Relaxed surfaces of Sn3Te4 (R-3m)

Miller indices refer to the conventional cell with roughly a = 4.3 Å, c = 41.6 Å. A slab's termination, or an adsorbate's site, needn't be the most stable one. Unless it was free, the lattice is the bulk crystal's, which may come from another functional.

A (1 0 -1 10) slab (12 Sn and 16 Te atoms), relaxed in r2SCAN+rVV10:
28
Lattice="4.2798 0 0 0 18.6891 0 0 0 24.3448" pbc="T T F"
Te 0 3.939 7.025
Sn 2.14 1.943 7.485
Te 0 17.955 7.657
Te 0 13.8 8.194
Sn 2.14 15.944 8.379
Te 0 9.789 8.612
Sn 2.14 11.636 9.022
Te 2.14 6.716 9.72
Sn 0 4.69 9.852
Te 2.14 2.187 10.425
Sn 0 18.672 10.617
Te 2.14 16.444 11.209
Sn 0 14.083 11.664
Te 2.14 12.016 11.85
Te 0 9.123 12.495
Sn 2.14 7.056 12.68
Te 0 4.696 13.136
Sn 2.14 2.467 13.728
Te 0 0.263 13.919
Sn 2.14 16.449 14.493
Te 0 14.423 14.625
Sn 0 9.503 15.322
Te 2.14 11.35 15.733
Sn 0 5.195 15.966
Te 2.14 7.339 16.151
Te 2.14 3.184 16.688
Sn 0 0.507 16.859
Te 2.14 17.2 17.32

A (0001) slab (3 Sn and 4 Te atoms), relaxed in r2SCAN+rVV10:
7
Lattice="4.2798 0 0 -2.1399 3.7064 0 0 0 25.2982" pbc="T T F"
Te 0 0 7.154
Sn 0 2.471 8.767
Te 2.14 1.235 10.841
Sn 0 0 12.649
Te 0 2.471 14.457
Sn 2.14 1.235 16.531
Te 0 0 18.144

A (10-14) slab (12 Sn and 16 Te atoms), relaxed in r2SCAN+rVV10 with the first 10 atoms held:
28
Lattice="4.2798 0 0 0 14.8682 0 0 0 27.6378" pbc="T T F"
Sn 2.14 13.636 11.675
Te 0 0.894 12.236
Sn 2.14 3.252 12.715
Te 0 5.196 13.34
Te 2.14 8.44 13.506
Sn 0 10.384 14.131
Te 2.14 12.742 14.61
Sn 0 0 15.171
Te 2.14 2.126 15.732
Sn 0 4.484 16.211
Sn 0 7.77 7.215
Te 2.14 9.76 7.378
Sn 0 12.258 8.172
Te 2.14 14.271 8.531
Sn 0 1.835 9.401
Te 2.14 3.845 9.819
Te 0 7.197 10.075
Sn 2.14 9.146 10.611
Te 0 11.477 10.998
Te 2.14 6.454 16.779
Te 0 9.568 16.917
Sn 2.14 11.341 17.838
Te 0 14.227 18.199
Sn 2.14 1.363 18.573
Sn 2.14 5.753 19.533
Te 0 3.768 19.609
Te 0 7.828 20.488
Te 2.14 9.842 20.485

A (2 1 -3 13) slab (27 Sn and 36 Te atoms), relaxed in r2SCAN+rVV10:
63
Lattice="11.3233 0 0 -2.4264 15.2805 0 0 0 25.7644" pbc="T T F"
Te 5.754 13.015 7.361
Sn 2.465 6.54 7.454
Sn 3.386 11.31 7.71
Te 0.634 8.834 7.883
Te 8.974 2.058 8.048
Te 0.485 4.467 8.024
Te 7.259 4.165 8.25
Sn 9.908 6.78 8.44
Sn 6.67 0.088 8.51
Te 1.731 13.641 8.452
Sn -0.761 11.774 9.06
Te 4.924 2.753 9.163
Te 8.226 9.911 9.229
Sn 5.548 8.016 9.689
Sn 2.378 0.943 9.806
Te 8.964 14.26 9.898
Sn 6.563 12.304 10.074
Te 3.268 6.251 10.195
Te 4.056 10.505 10.494
Te 0.903 3.385 10.769
Sn 1.54 8.507 10.928
Sn 9.698 1.712 10.951
Te -0.855 6.765 11.271
Te 4.969 14.839 11.3
Sn 2.406 13.135 11.43
Te 0.024 11.217 11.793
Sn 5.73 2.309 12.034
Te 8.156 3.973 11.965
Sn 8.835 9.07 12.004
Te 6.411 7.491 12.376
Te 3.247 0.202 12.496
Sn -1.618 13.611 12.882
Te 7.267 11.74 13.268
Te 4.104 4.45 13.389
Sn 4.784 9.632 13.731
Sn 1.68 2.871 13.76
Te 2.359 7.969 13.799
Te 10.49 0.724 13.971
Sn 5.682 14.087 14.334
Te 0.047 5.176 14.493
Te 3.119 12.382 14.465
Sn 8.974 3.435 14.837
Sn 0.817 10.23 14.813
Te 9.612 8.557 14.996
Te 6.458 1.436 15.271
Te 7.247 5.69 15.569
Sn 1.525 14.917 15.69
Te -0.876 12.961 15.867
Sn 8.136 10.998 15.958
Sn 4.967 3.925 16.076
Te 2.288 2.031 16.535
Te 5.591 9.189 16.601
Sn 11.276 0.167 16.705
Sn 0.607 5.161 17.325
Sn 3.844 11.854 17.255
Te 6.357 13.581 17.312
Te 3.256 7.776 17.514
Te 10.029 7.475 17.74
Te 1.541 9.883 17.716
Te 9.881 3.107 17.882
Sn 7.128 0.631 18.054
Sn 8.049 5.401 18.311
Te 2.334 14.207 18.404

A (10-11) slab (24 Sn and 32 Te atoms), relaxed in r2SCAN+rVV10:
56
Lattice="8.5596 0 0 -2.1399 14.0772 0 0 0 29.0485" pbc="T T F"
Sn 6.421 13.942 7.128
Te 2.177 1.542 8.071
Te 6.378 1.53 8.066
Te 2.148 7.31 8.058
Te 6.415 7.336 8.059
Sn 0.004 9.305 8.552
Sn 4.279 9.319 8.552
Sn -0.001 3.538 9.182
Sn 4.286 3.906 9.413
Te 6.422 12.221 9.504
Te 2.137 12.235 9.592
Te 2.088 5.621 10.456
Te 6.47 5.636 10.47
Sn 2.165 0.062 10.576
Sn 6.393 0.06 10.576
Te 0.015 8.769 11.39
Te 4.267 8.776 11.382
Te -0.003 2.045 11.739
Te 4.282 2.058 11.735
Sn 2.142 10.671 12.118
Sn 6.419 10.61 12.25
Sn 2.103 4.346 13.175
Sn 6.46 4.347 13.17
Te 0.044 12.752 13.433
Te 4.236 12.752 13.434
Te 4.283 6.045 14.164
Te 0 6.054 14.225
Sn 0.002 0.616 14.494
Sn 4.278 0.685 14.554
Te 2.14 9.324 14.823
Te 6.417 9.334 14.885
Te 2.096 2.626 15.615
Te 6.463 2.627 15.615
Sn 0.037 11.033 15.874
Sn 4.239 11.032 15.878
Sn 4.28 4.768 16.799
Sn -0.002 4.708 16.931
Te 2.142 13.333 17.31
Te 6.418 13.321 17.314
Te 2.125 6.609 17.659
Te 6.433 6.602 17.667
Sn 2.115 1.24 18.473
Sn 6.446 1.241 18.473
Te 4.23 9.742 18.578
Te 0.051 9.757 18.593
Te 0.003 3.143 19.457
Te 4.278 3.158 19.545
Sn 6.414 11.472 19.636
Sn 2.14 11.84 19.866
Sn 2.136 6.073 20.496
Sn 6.42 6.06 20.497
Te 4.285 8.042 20.99
Te -0.009 8.068 20.99
Te -0.037 13.836 20.977
Te 4.321 13.849 20.982
Sn 4.278 1.436 21.92

A (10-17) slab (12 Sn and 16 Te atoms), relaxed in r2SCAN+rVV10:
28
Lattice="4.2798 0 0 -2.1399 16.4753 0 0 0 24.2698" pbc="T T F"
Te 2.14 14.862 6.861
Te 0.001 2.455 7.09
Te 0.002 6.655 7.321
Sn 2.14 0.151 7.503
Sn 2.141 4.529 7.648
Sn 2.141 9.337 7.649
Te 0.001 11.401 7.574
Te 2.14 0.078 10.358
Sn 0.001 6.797 10.35
Sn 0 2.132 10.536
Te 2.141 4.52 10.525
Sn 0.001 11.509 10.5
Te 2.141 9.002 10.584
Te 2.141 13.51 10.773
Te -0.001 1.93 13.497
Te -0.001 6.438 13.686
Te -0.001 10.92 13.745
Sn 2.14 13.308 13.734
Sn 2.139 3.932 13.77
Sn 2.139 8.644 13.92
Te 0 15.362 13.912
Sn -0.001 6.103 16.621
Sn -0.001 10.911 16.622
Te 2.139 4.039 16.696
Sn 0 15.289 16.767
Te 2.138 8.785 16.949
Te 2.139 12.985 17.18
Te 0 0.578 17.409

A (2 1 -3 10) slab (24 Sn and 32 Te atoms), relaxed in r2SCAN+rVV10:
56
Lattice="11.3233 0 0 1.6176 14.78 0 0 0 24.4069" pbc="T T F"
Te 6.485 1.711 7.255
Sn 9.004 3.722 7.41
Te 11.074 6.063 7.407
Te 3.285 12.514 7.541
Sn 5.653 14.422 7.531
Te 9.76 8.631 7.801
Sn 12.101 10.474 7.922
Te 7.195 5.673 8.545
Te 2.394 1.837 8.638
Te 10.497 12.822 8.708
Sn 4.936 3.76 8.857
Sn 1.663 14.502 8.912
Te 5.574 9.254 9.017
Sn 8.048 10.634 9.258
Sn 7.329 0.636 9.818
Sn 0.796 4.88 9.839
Te 3.38 6.219 9.851
Te 9.821 2.406 9.972
Te 6.529 13.332 10.142
Sn 4.068 11.303 10.293
Te 1.616 9.655 10.563
Sn 8.176 4.899 11.229
Sn 3.227 0.91 11.411
Te 10.534 6.687 11.399
Te 5.772 2.699 11.454
Te 2.416 13.793 11.634
Sn 11.248 11.717 11.835
Te 8.86 9.98 11.924
Te 6.507 7.013 12.483
Sn 4.12 5.276 12.572
Te 1.628 3.2 12.772
Sn 10.523 1.303 12.996
Te 4.833 10.306 13.008
Te 9.595 14.294 12.953
Sn 7.191 12.094 13.178
Te 2.428 7.338 13.844
Sn 11.299 5.69 14.114
Te 8.838 3.661 14.265
Te 5.546 14.587 14.435
Sn 6.42 1.577 14.588
Te 11.988 10.774 14.556
Sn 3.248 12.113 14.568
Sn 7.319 6.359 15.149
Te 9.793 7.739 15.39
Sn 2.381 2.491 15.494
Sn 10.432 13.233 15.55
Te 4.871 4.171 15.699
Te 11.356 0.376 15.768
Te 8.173 11.32 15.862
Sn 3.266 6.519 16.485
Te 5.607 8.362 16.606
Sn 9.714 2.571 16.876
Te 0.759 4.479 16.866
Te 4.294 10.93 17
Sn 6.363 13.271 16.997
Te 7.265 0.502 17.152

A (2 0 -2 11) slab (21 Sn and 28 Te atoms), relaxed in r2SCAN+rVV10 with the first 18 atoms held:
49
Lattice="4.2798 0 0 -2.1399 31.1651 0 0 0 25.7495" pbc="T T F"
Te 0 25.757 10.687
Sn 2.14 27.933 11.006
Te 0 30.108 11.324
Sn 0 1.34 11.536
Te 0 6.584 11.74
Te 2.14 3.341 11.939
Sn 2.14 8.586 12.143
Te 0 10.982 12.355
Sn 2.14 13.158 12.673
Te 0 15.334 12.992
Sn 2.14 17.731 13.203
Te 2.14 22.975 13.408
Te 0 19.732 13.606
Sn 0 24.976 13.811
Te 2.14 27.373 14.022
Sn 0 29.549 14.341
Te 0 0.559 14.66
Sn 2.14 2.956 14.871
Sn 0 21.651 7.228
Te 2.14 23.652 7.163
Sn 0 26.161 7.785
Te 2.14 28.218 7.926
Te 2.14 5.317 8.095
Sn 0 30.856 8.402
Te 0 1.72 8.63
Te 2.14 9.352 8.722
Sn 0 6.997 8.915
Sn 0 11.342 9.511
Te 2.14 13.474 9.458
Sn 0 15.904 10.062
Te 0 21.343 10.132
Te 2.14 17.941 10.205
Sn 2.14 23.34 10.478
Te 2.14 8.069 15.015
Te 0 4.989 15.211
Sn 0 9.933 15.737
Te 2.14 12.757 15.781
Sn 0 14.855 15.904
Sn 0 19.283 16.412
Te 2.14 16.975 16.495
Te 0 24.632 16.724
Sn 2.14 26.658 16.946
Te 2.14 20.945 17.271
Te 0 29.318 17.475
Sn 0 0.193 17.561
Sn 0 4.65 18.031
Te 2.14 2.683 18.347
Te 0 8.826 18.538
Te 2.14 6.811 18.743

A (21-37) slab (24 Sn and 32 Te atoms), relaxed in r2SCAN+rVV10:
56
Lattice="11.3233 0 0 -5.6617 14.3988 0 0 0 24.0576" pbc="T T F"
Te 4.882 10.453 7.038
Te -1.551 14.36 7.128
Sn -4.04 12.429 7.284
Sn 2.494 8.517 7.367
Sn 6.482 2.027 7.481
Te 8.509 4.372 7.472
Te 0.442 6.19 7.69
Te 7.364 6.856 8.21
Te 11.227 0.102 8.454
Sn -1.427 8.295 8.604
Te 0.804 10.667 8.557
Sn 3.368 12.373 8.605
Sn 2.482 2.042 8.702
Te 4.728 3.974 8.665
Sn -0.768 13.331 9.745
Te -3.074 11.283 9.831
Te 7.43 0.645 9.938
Sn 9.557 3.051 9.897
Te 3.412 7.467 9.87
Sn 5.778 9.178 9.872
Te 0.837 4.518 9.988
Sn 1.597 9.398 11.202
Sn -4.823 13.412 11.168
Te 3.268 0.949 11.324
Sn 5.675 3.052 11.348
Te -0.809 7.681 11.336
Te 4.154 11.466 11.276
Te 8.034 4.827 11.552
Te 6.524 7.981 12.505
Te 4.044 5.127 12.721
Sn -2.439 9.757 12.709
Te -0.033 11.86 12.734
Te 10.404 1.343 12.782
Sn 1.639 3.411 12.855
Sn 2.397 13.796 12.89
Te 2.399 8.29 14.069
Te -4.195 12.164 14.119
Te 6.309 1.526 14.226
Sn 8.781 3.631 14.186
Te -0.177 5.341 14.188
Sn 5.001 9.758 14.161
Sn -1.658 13.877 14.313
Te -1.493 8.835 15.393
Sn 0.753 10.766 15.355
Sn -0.132 0.436 15.452
Te 2.431 2.141 15.5
Sn 4.662 4.514 15.453
Te 3.331 12.706 15.604
Te 7.195 5.953 15.848
Te 2.793 6.619 16.367
Te 6.049 8.437 16.585
Sn -3.247 10.781 16.576
Sn 0.741 4.291 16.691
Sn 7.275 0.38 16.774
Te -0.875 12.848 16.93
Te 9.677 2.356 17.019

A (2 0 -2 11) slab (21 Sn and 28 Te atoms), relaxed in r2SCAN+rVV10 with the first 19 atoms held:
49
Lattice="4.2798 0 0 -2.1399 31.1651 0 0 0 25.6355" pbc="T T F"
Te 0 3.792 10.794
Sn 2.14 6.189 11.006
Te 2.14 11.433 11.21
Te 0 8.19 11.409
Sn 0 13.434 11.613
Te 2.14 15.831 11.825
Sn 0 18.007 12.143
Te 2.14 20.183 12.462
Sn 0 22.579 12.673
Te 0 27.824 12.878
Te 2.14 24.581 13.076
Sn 2.14 29.825 13.281
Te 2.14 1.057 13.492
Sn 0 3.233 13.811
Te 2.14 5.408 14.13
Sn 0 7.805 14.341
Te 0 13.049 14.546
Te 2.14 9.807 14.744
Sn 2.14 15.051 14.949
Sn 2.14 30.931 7.163
Te 2.14 1.787 7.262
Te 0 10.153 7.562
Sn 0 4.563 7.872
Te 2.14 6.568 8.096
Te 0 14.166 8.215
Sn 2.14 11.833 8.387
Sn 2.14 16.191 8.959
Te 0 18.303 8.98
Te 2.14 26.25 9.328
Sn 2.14 20.823 9.591
Te 0 22.87 9.728
Sn 0 27.979 10.026
Te 2.14 30.528 10.066
Sn 2.14 1.548 10.294
Te 0 17.574 15.193
Sn 2.14 19.732 15.799
Sn 2.14 24.189 15.89
Te 0 21.825 16.053
Te 2.14 29.464 16.174
Sn 2.14 0.344 16.389
Te 0 25.878 16.682
Te 0 3.059 16.942
Sn 2.14 5.099 17.042
Sn 2.14 9.68 17.588
Te 0 7.727 17.905
Te 2.14 14.056 18.01
Sn 0 16.759 18.03
Te 0 12.024 18.247
Te 2.14 18.644 18.638

A (20-25) slab (36 Sn and 48 Te atoms), relaxed in r2SCAN+rVV10 with the first 30 atoms held:
84
Lattice="8.5596 0 0 -2.1399 28.7181 0 0 0 25.139" pbc="T T F"
Sn 2.14 0.797 10.76
Sn 6.42 0.797 10.76
Sn 2.14 11.231 10.992
Sn 6.42 11.231 10.992
Te 2.14 20.935 11.384
Te 6.42 20.935 11.384
Te 0 2.839 11.575
Te 4.28 2.839 11.575
Te 0 13.513 11.754
Te 4.28 13.513 11.754
Te 0 24.135 11.945
Te 4.28 24.135 11.945
Sn 2.14 5.122 12.337
Sn 6.42 5.122 12.337
Sn 2.14 15.555 12.569
Sn 6.42 15.555 12.569
Sn 2.14 25.988 12.802
Sn 6.42 25.988 12.802
Te 0 6.975 13.194
Te 4.28 6.975 13.194
Te 0 17.597 13.385
Te 4.28 17.597 13.385
Te 0 28.27 13.564
Te 4.28 28.27 13.564
Te 2.14 10.175 13.755
Te 6.42 10.175 13.755
Sn 2.14 19.879 14.147
Sn 6.42 19.879 14.147
Sn 0 1.595 14.379
Sn 4.28 1.595 14.379
Sn 8.526 0.036 7.202
Sn -0.001 10.338 7.435
Sn 4.274 10.349 7.43
Te 4.927 20.913 7.728
Te 2.129 12.293 7.834
Te 6.42 12.287 7.836
Te -0.042 21.493 7.842
Te 2.087 1.867 7.926
Te 6.416 1.883 7.915
Te 2.062 23.366 8.022
Te 6.278 23.377 8.106
Sn -0.027 3.94 8.841
Sn 4.27 4.239 8.923
Sn 4.28 14.646 9.04
Sn 0.001 14.654 9.046
Sn 0.098 25.173 9.273
Sn 4.166 25.25 9.338
Te 2.072 6.081 9.538
Te 6.45 6.079 9.514
Te 2.142 16.593 9.629
Te 6.41 16.604 9.633
Te 2.059 27.375 9.708
Te 6.346 27.357 9.83
Sn 4.349 19.374 10.148
Sn 0.001 19.461 10.102
Te -0.001 9.381 10.205
Te 4.28 9.37 10.193
Te 0.001 21.729 14.934
Te 4.28 21.74 14.946
Sn -0.001 11.649 15.037
Sn 4.21 11.736 14.991
Te 2.213 3.753 15.309
Te 6.501 3.735 15.431
Te 2.149 14.506 15.506
Te 6.417 14.517 15.51
Te 2.109 25.03 15.625
Te 6.487 25.029 15.601
Sn 4.394 5.86 15.801
Sn -0.098 5.936 15.866
Sn -0.001 16.456 16.093
Sn 4.279 16.464 16.099
Sn 4.29 26.871 16.216
Sn 0.027 27.17 16.298
Te 2.281 7.733 17.033
Te 6.497 7.743 17.117
Te 0.053 0.525 17.213
Te 4.283 0.509 17.224
Te 0.042 9.616 17.297
Te 2.14 18.823 17.303
Te 6.43 18.817 17.305
Te 3.632 10.197 17.411
Sn 0.001 20.772 17.704
Sn 4.286 20.761 17.709
Sn 2.174 2.356 17.937

A (01-15) slab (24 Sn and 32 Te atoms), relaxed in r2SCAN+rVV10:
56
Lattice="8.5596 0 0 2.1399 15.3233 0 0 0 27.8476" pbc="T T F"
Sn 8.558 0.237 7.169
Sn 2.123 3.978 7.661
Sn 6.435 3.979 7.659
Te 4.264 9.099 8.358
Te 8.555 9.084 8.365
Te 2.138 12.987 8.542
Te 6.416 12.744 8.676
Te 2.183 1.255 8.824
Te 6.369 1.257 8.817
Te 4.279 4.958 9.379
Te 8.558 4.966 9.422
Sn 6.409 9.986 9.999
Sn 2.13 9.699 10.118
Sn 4.32 13.84 10.386
Sn 8.515 13.84 10.381
Sn 8.559 2.418 10.907
Sn 4.285 2.541 11.069
Te 6.41 7.489 11.717
Te 2.143 7.358 11.798
Te 4.271 11.275 12.016
Te 8.565 11.277 12.013
Te 2.139 14.949 12.369
Te 6.42 14.955 12.399
Te 2.108 3.473 12.769
Te 6.456 3.487 12.769
Sn 4.309 8.348 13.548
Sn 8.525 8.333 13.543
Sn 2.138 12.346 13.932
Sn 6.421 12.324 13.915
Sn 2.111 0.998 14.3
Sn 6.455 1.014 14.305
Te 4.312 5.874 15.078
Te 8.523 5.86 15.079
Te 2.14 9.715 15.448
Te 6.42 9.721 15.479
Te 4.288 13.394 15.832
Te 8.555 13.393 15.835
Te 4.277 1.989 16.05
Te 8.57 1.857 16.131
Sn 2.135 6.805 16.778
Sn 6.42 6.928 16.941
Sn 4.239 10.829 17.461
Sn 8.605 10.83 17.467
Sn 6.429 14.97 17.729
Sn 2.151 14.684 17.849
Te 6.421 4.38 18.426
Te 2.141 4.389 18.469
Te 4.237 8.091 19.024
Te 8.61 8.089 19.03
Te 2.144 11.926 19.171
Te 6.422 11.682 19.305
Te 2.156 0.247 19.489
Te 6.425 0.262 19.483
Sn 4.297 5.369 20.187
Sn 8.545 5.367 20.189
Sn 6.421 9.11 20.678
